Relaxed structures from a DFT study of a free-standing (110) film of 8 cation layers cut from monoclinic (P21/c) Hf0.5Zr0.5O2; Hf and Zr in alternate planes, at -1.5% biaxial strain, bare

They can include metastable forms, forms that only their symmetry keeps from distorting, and reference structures, such as a clean host or a free molecule. Many lattices were held, and may come from another functional. Learned potentials proposed many of the starting structures, and made any amorphous part.

A bulk crystal (2 Hf, 8 O and 2 Zr atoms), relaxed in r2SCAN+rVV10 with the lattice of the film's plane held:
12
Lattice="5.1904 0 0 -0.8049 7.1404 0 -0.7771 3.43 3.6536" pbc="T T T"
O 2.162 2.408 0.735
O 4.745 2.488 0.681
O 3.42 6.878 0.833
Zr 0.924 4.184 0.957
Hf 0.058 7.937 1.156
O 0.837 6.106 1.601
O 2.794 4.485 2.047
Zr 3.535 2.643 2.508
Hf 2.67 6.395 2.705
O 0.208 3.685 2.842
O 1.439 8.152 2.897
O -1.143 8.061 2.96

A film (8 Hf, 32 O and 8 Zr atoms), relaxed in r2SCAN+rVV10:
48
Lattice="5.1904 0 0 -0.8049 7.1404 0 0 0 27.1" pbc="T T F"
O 0.654 1.83 7.036
O 3.346 1.95 6.986
O 2.227 6.168 7.135
Zr 4.674 3.512 7.345
O -0.389 5.583 7.374
Hf 4.564 0.234 7.51
O 1.182 3.843 8.442
Zr 2.065 2.033 8.648
Hf 1.254 5.831 8.814
O 0.791 0.346 9.125
O 3.797 3.308 9.067
O 3.424 0.401 9.229
O -0.122 5.263 10.63
O 2.464 5.371 10.561
O 2.021 2.524 10.725
Zr 3.866 7.023 10.891
Hf 3.766 3.673 11.092
O 4.624 1.861 11.406
O 1.291 0.191 11.995
Zr 1.252 5.503 12.372
Hf 1.203 2.134 12.555
O 3.094 6.579 12.734
O -0.033 3.875 12.807
O 2.573 3.793 12.855
O 2.49 1.639 14.221
O -0.099 1.561 14.264
O 1.184 6.008 14.382
Zr 3.853 3.327 14.537
Hf 2.994 7.092 14.723
O 3.791 5.276 15.105
O 0.474 3.614 15.661
Zr 1.286 1.782 15.991
Hf 0.386 5.571 16.208
O -0.009 0.177 16.449
O 3.072 2.918 16.388
O 2.596 0.058 16.522
O 1.633 5.028 17.856
O 1.265 2.167 18.019
O 4.275 5.086 17.961
Zr 3.002 6.754 18.267
Hf 2.983 3.422 18.447
O 3.868 1.611 18.655
Zr 0.5 5.213 19.62
Hf 0.374 1.954 19.721
O -0.479 7.052 19.734
O 2.105 6.342 19.975
O 1.719 3.462 20.114
O 4.393 3.61 20.051
